Relaxed structures: BeCu2Br4

In BeCu2Br4, one Br atom in 20 was replaced by S, Se or Te. All runs used one cell of 35 atoms, in which the atoms and the lattice relaxed.

BeCu2Br4 (I-42m), relaxed in r2SCAN:
{"group": "I-42m", "cell": {"a": 5.669, "c": 10.373}, "sites": [["Be", "2a", 0, 0, 0], ["Br", "8i", 0.2298, 0.2298, 0.8843], ["Cu", "4d", 0, 0.5, 0.25]]}

S substituting for Br in BeCu2Br4 (I-42m), 1 in 20, spin-polarized, relaxed in r2SCAN:
35
Lattice="-2.8214 8.4915 5.1549 -8.5035 -2.839 -5.1625 2.8244 -8.4992 5.1694" pbc="T T T"
Cu -5.7 -2.859 -2.556
Cu -8.515 -0.005 -2.565
Br -6.931 -6.965 -1.25
Br -4.345 -4.368 -1.185
Br -7.005 -1.338 -1.164
Be -5.64 -5.681 0.004
Be -5.664 -0.052 0.002
Br -4.359 -6.987 1.21
Br -6.965 -4.396 1.193
Br -1.309 -4.363 1.217
Br -4.342 -1.341 1.189
Br -6.92 1.271 1.227
Br -1.312 1.311 1.189
Br -10.045 4.357 1.187
Cu -8.658 -0.102 2.386
Cu -2.838 -5.637 2.6
Cu -5.69 -2.838 2.585
Cu -0.046 -2.825 2.602
Cu -2.838 0.003 2.583
Cu -5.608 2.824 2.601
Br -1.556 -7.253 3.927
Br -4.145 7.215 3.936
Br -4.15 -4.136 3.995
Br -7.206 -1.517 3.959
Br -1.532 -1.513 4.005
Br -4.116 1.513 3.993
Br -1.521 4.137 3.984
Be -2.823 -2.846 5.186
Be -2.751 2.764 5.235
Br -1.501 -4.164 6.342
Br -4.117 -1.568 6.42
S -1.598 1.614 6.425
Cu -2.745 0.184 7.536
Cu -0.004 -2.845 7.775
Be -0.009 0.004 10.3

S substituting for Br in BeCu2Br4 (I-42m), 1 in 20, spin-polarized, relaxed in PBEsol:
35
Lattice="-2.7739 8.3601 5.1008 -8.3743 -2.7948 -5.1165 2.7825 -8.3711 5.1239" pbc="T T T"
Cu -5.605 -2.803 -2.541
Cu -8.378 -0.002 -2.547
Br -6.846 -6.877 -1.228
Br -4.267 -4.279 -1.172
Br -6.917 -1.333 -1.154
Be -5.564 -5.59 0.002
Be -5.579 -0.043 -0.002
Br -4.278 -6.89 1.194
Br -6.884 -4.299 1.175
Br -1.297 -4.29 1.199
Br -4.261 -1.336 1.171
Br -6.842 1.266 1.204
Br -1.308 1.307 1.178
Br -9.869 4.272 1.169
Cu -8.509 -0.128 2.388
Cu -2.79 -5.558 2.576
Cu -5.599 -2.795 2.559
Cu -0.04 -2.788 2.577
Cu -2.798 -0.003 2.558
Cu -5.534 2.776 2.559
Br -1.51 -7.125 3.898
Br -7.073 -1.477 3.929
Br -4.075 1.476 3.948
Br -1.482 4.094 3.94
Br -4.096 7.081 3.908
Br -4.103 -4.091 3.956
Br -1.489 -1.471 3.966
Be -2.783 -2.797 5.132
Be -2.697 2.709 5.174
Br -1.465 -4.115 6.277
Br -4.067 -1.516 6.346
S -1.533 1.551 6.325
Cu -2.664 0.163 7.497
Cu -0.003 -2.802 7.692
Be -0.001 0 10.208

Se substituting for Br in BeCu2Br4 (I-42m), 1 in 20, spin-polarized, relaxed in r2SCAN:
35
Lattice="-2.8097 8.5009 5.1541 -8.5356 -2.8502 -5.1856 2.827 -8.5233 5.2008" pbc="T T T"
Cu -5.724 -2.881 -2.565
Cu -8.535 -0.008 -2.592
Br -6.961 -6.981 -1.234
Br -4.37 -4.378 -1.182
Br -7.014 -1.326 -1.19
Be -5.667 -5.69 0.01
Be -5.681 -0.044 -0.005
Be -0.006 0 -0.003
Br -4.386 -7 1.216
Br -6.993 -4.397 1.19
Br -1.307 -4.391 1.229
Br -4.372 -1.339 1.192
Br -6.935 1.29 1.209
Br -1.306 1.304 1.201
Br -10.061 4.34 1.185
Cu -8.597 -0.081 2.463
Cu -2.846 -5.673 2.603
Cu -5.702 -2.856 2.588
Cu -0.04 -2.846 2.61
Cu -2.849 -0.006 2.579
Cu -5.624 2.846 2.576
Br -1.564 -7.272 3.956
Br -4.158 -4.16 3.991
Br -7.201 -1.554 4.003
Br -1.553 -1.537 3.995
Br -4.137 1.524 3.966
Br -1.534 4.153 3.952
Br -4.132 7.197 3.973
Be -2.84 -2.867 5.188
Be -2.773 2.785 5.18
Br -1.509 -4.167 6.354
Br -4.14 -1.602 6.429
Se -1.514 1.534 6.411
Cu -2.77 0.089 7.626
Cu -0.008 -2.84 7.773

Se substituting for Br in BeCu2Br4 (I-42m), 1 in 20, spin-polarized, relaxed in PBEsol:
35
Lattice="-2.7665 8.3726 5.0973 -8.4031 -2.8016 -5.1369 2.7893 -8.3985 5.153" pbc="T T T"
Cu -5.625 -2.822 -2.55
Cu -8.398 -0.001 -2.571
Br -6.873 -6.892 -1.213
Br -4.289 -4.289 -1.169
Br -6.925 -1.319 -1.179
Be -5.587 -5.6 0.008
Be -5.595 -0.033 -0.01
Be -0.005 -0.001 0.004
Br -4.3 -6.904 1.199
Br -6.907 -4.3 1.171
Br -1.294 -4.317 1.213
Br -4.289 -1.331 1.173
Br -6.857 1.286 1.185
Br -1.303 1.301 1.188
Br -9.886 4.262 1.166
Cu -8.447 -0.097 2.457
Cu -5.551 2.8 2.534
Cu -2.796 -5.592 2.582
Cu -5.61 -2.81 2.56
Cu -0.034 -2.809 2.588
Cu -2.807 -0.009 2.554
Br -1.514 -7.144 3.923
Br -4.096 1.49 3.922
Br -1.494 4.113 3.91
Br -4.089 7.067 3.942
Br -4.108 -4.111 3.951
Br -7.066 -1.511 3.97
Br -1.506 -1.492 3.957
Be -2.797 -2.815 5.134
Be -2.72 2.734 5.12
Br -1.472 -4.117 6.287
Se -1.446 1.471 6.301
Br -4.087 -1.545 6.354
Cu -2.689 0.069 7.579
Cu -0.005 -2.799 7.69

Te substituting for Br in BeCu2Br4 (I-42m), 1 in 20, spin-polarized, relaxed in r2SCAN:
35
Lattice="-2.7818 8.5171 5.151 -8.5938 -2.8726 -5.2334 2.8309 -8.5668 5.2614" pbc="T T T"
Cu -8.569 -0.01 -2.653
Cu -5.766 -2.923 -2.586
Br -6.995 -7.008 -1.215
Br -4.411 -4.392 -1.179
Br -7.03 -1.307 -1.244
Be -5.707 -5.708 0.017
Be -5.712 -0.031 -0.019
Be 0.007 -0.021 0.037
Br -4.425 -7.023 1.226
Br -7.033 -4.404 1.191
Br -1.317 -4.428 1.246
Br -4.428 -1.339 1.197
Br -6.962 1.313 1.183
Br -1.294 1.29 1.227
Br -10.081 4.308 1.176
Cu -5.651 2.888 2.52
Cu -2.849 -5.743 2.613
Cu -5.721 -2.889 2.603
Cu -0.019 -2.897 2.628
Cu -8.503 -0.078 2.55
Cu -2.872 -0.023 2.571
Br -4.172 1.548 3.911
Br -1.553 4.182 3.893
Br -1.576 -7.325 4.004
Br -4.167 -4.207 3.988
Br -1.59 -1.586 3.971
Br -4.104 7.162 4.042
Br -7.191 -1.618 4.079
Be -2.811 2.823 5.088
Be -2.866 -2.907 5.193
Br -1.516 -4.177 6.373
Te -1.411 1.428 6.425
Br -4.168 -1.666 6.45
Cu -0.016 -2.829 7.776
Cu -2.78 -0.088 7.762

Te substituting for Br in BeCu2Br4 (I-42m), 1 in 20, spin-polarized, relaxed in PBEsol:
35
Lattice="-2.7424 8.3927 5.0888 -8.4669 -2.826 -5.175 2.7941 -8.444 5.2033" pbc="T T T"
Cu -5.676 -2.869 -2.562
Cu -8.442 -0.008 -2.623
Br -6.912 -6.922 -1.2
Br -4.333 -4.307 -1.164
Br -6.95 -1.304 -1.226
Be -5.63 -5.622 0.015
Be -5.63 -0.025 -0.022
Be 0.005 -0.019 0.036
Br -4.346 -6.934 1.207
Br -1.299 -4.36 1.236
Br -6.952 -4.313 1.17
Br -4.345 -1.331 1.177
Br -6.883 1.312 1.159
Br -1.293 1.29 1.207
Br -9.918 4.235 1.155
Cu -8.357 -0.084 2.533
Cu -2.829 -0.021 2.544
Cu -5.575 2.843 2.486
Cu -2.809 -5.66 2.586
Cu -0.018 -2.853 2.603
Cu -5.636 -2.842 2.567
Br -4.121 -4.155 3.941
Br -1.544 -1.538 3.931
Br -4.13 1.512 3.869
Br -1.511 4.141 3.851
Br -1.534 -7.2 3.956
Br -7.063 -1.573 4.037
Br -4.064 7.038 4.001
Be -2.757 2.772 5.027
Be -2.823 -2.857 5.134
Br -1.479 -4.127 6.299
Te -1.348 1.37 6.314
Br -4.121 -1.613 6.371
Cu -0.012 -2.79 7.688
Cu -2.724 -0.098 7.688
